Relaxed surfaces of Nb7O8F2Ba2 (I4/mmm)

Miller indices refer to the conventional cell with roughly a = 4.2 Å, c = 30.1 Å. A slab's termination, or an adsorbate's site, needn't be the most stable one. Unless it was free, the lattice is the bulk crystal's, which may come from another functional.

A (001) slab (2 Ba, 2 F, 7 Nb and 8 O atoms), relaxed in r2SCAN:
19
Lattice="4.2401 0 0 0 4.2401 0 0 0 28.7223" pbc="T T F"
F 0 0 8.09
Ba 2.12 2.12 8.467
O 2.12 0 10.096
O 0 2.12 10.096
Nb 0 0 10.366
Nb 2.12 0 12.248
Nb 0 2.12 12.248
O 2.12 2.12 12.333
Nb 0 0 14.361
O 2.12 0 14.361
O 0 2.12 14.361
O 2.12 2.12 16.389
Nb 2.12 0 16.475
Nb 0 2.12 16.475
Nb 0 0 18.357
O 2.12 0 18.627
O 0 2.12 18.627
Ba 2.12 2.12 20.255
F 0 0 20.633

A (100) slab (10 Ba, 10 F, 35 Nb and 40 O atoms), relaxed in r2SCAN:
95
Lattice="4.2401 0 0 0 29.9962 0 0 0 24.2802" pbc="T T F"
O 2.12 0 7.556
O 2.12 4.081 7.732
Ba 0 9.506 7.664
Ba 0 20.491 7.664
O 2.12 25.916 7.732
Nb 0 3.801 7.938
O 0 12.838 7.914
O 2.12 14.998 7.894
O 0 17.158 7.914
Nb 0 26.195 7.938
Nb 0 0 7.96
Nb 2.12 2.035 8.03
O 2.12 10.807 7.982
Nb 2.12 12.939 8.041
Nb 2.12 17.058 8.041
O 2.12 19.189 7.982
Nb 2.12 27.961 8.03
F 0 7.104 8.641
F 0 22.892 8.641
Ba 2.12 5.987 9.848
Ba 2.12 24.009 9.848
Nb 2.12 14.998 9.942
O 0 0 10.01
O 2.12 1.961 10.045
Nb 0 2.126 10.021
O 0 4.281 9.992
O 0 10.755 10.047
Nb 0 12.887 9.978
Nb 0 17.109 9.978
O 0 19.241 10.047
O 0 25.716 9.992
Nb 0 27.871 10.021
O 2.12 28.036 10.045
Nb 2.12 10.995 10.061
O 0 14.998 10.067
Nb 2.12 19.001 10.061
F 2.12 8.651 10.31
F 2.12 21.345 10.31
Nb 0 0 12.14
O 2.12 0 12.14
Nb 2.12 2.149 12.14
Nb 0 4.032 12.14
O 2.12 4.279 12.14
F 0 6.382 12.14
Ba 0 9.031 12.14
O 2.12 10.78 12.14
O 0 12.948 12.14
Nb 2.12 12.895 12.14
O 2.12 14.998 12.14
O 0 17.048 12.14
Nb 2.12 17.101 12.14
O 2.12 19.216 12.14
Ba 0 20.965 12.14
F 0 23.614 12.14
O 2.12 25.717 12.14
Nb 0 25.964 12.14
Nb 2.12 27.847 12.14
F 2.12 8.651 13.97
F 2.12 21.345 13.97
O 2.12 1.961 14.235
O 0 10.755 14.233
Nb 2.12 10.995 14.22
O 0 14.998 14.213
Nb 2.12 19.001 14.22
O 0 19.241 14.233
O 2.12 28.036 14.235
O 0 0 14.27
Nb 0 2.126 14.259
O 0 4.281 14.288
Nb 0 12.887 14.302
Nb 2.12 14.998 14.338
Nb 0 17.109 14.302
O 0 25.716 14.288
Nb 0 27.871 14.259
Ba 2.12 5.987 14.433
Ba 2.12 24.009 14.433
F 0 7.104 15.64
F 0 22.892 15.64
Nb 2.12 12.939 16.239
Nb 2.12 17.058 16.239
Nb 0 0 16.32
Nb 2.12 2.035 16.25
Nb 0 3.801 16.343
O 2.12 10.807 16.298
O 2.12 19.189 16.298
Nb 0 26.195 16.343
Nb 2.12 27.961 16.25
O 0 12.838 16.366
O 2.12 14.998 16.386
O 0 17.158 16.366
O 2.12 4.081 16.548
O 2.12 25.916 16.548
Ba 0 9.506 16.616
Ba 0 20.491 16.616
O 2.12 0 16.724

A (101) slab (6 Ba, 6 F, 21 Nb and 24 O atoms), relaxed in r2SCAN with the first 21 atoms held:
57
Lattice="4.2401 0 0 -2.12 15.1472 0 0 0 28.0883" pbc="T T F"
F 2.12 7.563 11.792
O 0 9.732 12.098
Nb 2.12 10.006 12.137
Nb 0 11.866 12.4
O 0 13.96 12.696
Nb 2.12 13.96 12.696
Nb 2.12 0.908 12.992
Nb 0 2.767 13.255
O 2.12 3.041 13.294
F 0 5.211 13.6
Ba 0 7.889 13.979
O 2.12 9.436 14.198
Nb 2.12 11.569 14.499
O 0 11.656 14.511
O 2.12 13.664 14.795
O 2.12 0.524 15.079
Nb 0 0.611 15.091
O 0 2.744 15.393
Ba 2.12 4.291 15.611
F 2.12 6.969 15.99
O 0 9.139 16.297
O 0 10.548 7.732
Nb 2.12 10.66 7.99
O 0 14.624 8.122
Nb 0 12.523 8.326
Nb 2.12 14.571 8.539
Nb 2.12 1.441 8.881
O 2.12 3.511 8.916
Nb 0 3.259 9.092
Ba 0 8.416 9.597
F 0 5.768 9.838
O 2.12 10.099 9.987
Nb 2.12 12.21 10.221
O 0 12.285 10.337
O 2.12 14.274 10.577
Nb 0 1.215 10.819
O 2.12 1.078 10.881
O 0 3.307 11.181
Ba 2.12 4.965 11.278
Nb 2.12 9.374 16.374
Nb 0 11.253 16.655
O 0 13.36 16.848
Nb 2.12 13.351 16.971
Nb 2.12 0.285 17.245
Nb 0 2.178 17.444
O 2.12 2.408 17.479
F 0 4.523 17.599
O 2.12 8.932 18.359
Ba 0 7.269 18.451
Nb 2.12 11.01 18.567
O 0 10.966 18.683
O 2.12 13.062 18.984
Nb 2.12 15.125 19.146
O 2.12 0.038 19.285
F 2.12 5.909 19.421
O 0 2.065 19.522
Ba 2.12 3.391 19.96

A (103) slab (6 Ba, 6 F, 21 Nb and 24 O atoms), relaxed in r2SCAN with the first 28 atoms held:
57
Lattice="4.2401 0 0 -2.12 16.2909 0 0 0 30.3583" pbc="T T F"
O 2.12 10.497 12.374
O 0 5.738 12.659
Nb 2.12 5.993 12.767
F 0 0.982 12.945
O 0 12.363 13.166
Nb 2.12 12.445 13.2
Nb 0 7.722 13.5
Ba 0 3.473 14.001
O 2.12 14.428 14.041
O 0 9.669 14.326
Nb 2.12 9.669 14.326
O 2.12 4.911 14.611
Ba 0 15.866 14.651
Nb 0 11.617 15.152
Nb 2.12 6.894 15.452
O 0 6.975 15.486
F 2.12 2.066 15.707
Nb 2.12 13.346 15.885
O 0 13.601 15.993
O 2.12 8.842 16.278
O 0 4.083 16.563
Nb 2.12 4.337 16.671
F 2.12 15.618 16.849
O 0 10.708 17.069
Nb 2.12 10.789 17.104
Nb 0 6.066 17.404
Ba 0 1.817 17.905
O 2.12 12.773 17.945
F 2.12 5.5 8.413
O 0 7.597 8.729
Nb 2.12 7.712 8.974
Nb 0 9.412 9.731
Ba 0 5.099 9.936
O 0 11.501 10.092
Nb 2.12 11.316 10.48
O 2.12 6.651 10.746
Nb 0 13.209 11.346
Nb 2.12 8.608 11.502
O 0 8.672 11.617
F 2.12 3.993 11.797
O 0 15.19 11.933
Nb 2.12 14.93 12.008
O 0 8.018 18.17
Nb 2.12 7.973 18.28
O 2.12 3.329 18.44
Ba 0 14.247 18.79
Nb 0 9.914 19.091
Nb 2.12 5.285 19.211
O 0 5.23 19.296
Nb 2.12 11.681 19.784
O 0 11.855 19.91
O 2.12 7.133 20.151
F 2.12 13.817 20.41
Nb 2.12 9.039 20.837
O 0 9.136 21.03
O 2.12 10.976 21.722
Ba 0 11.238 22.861
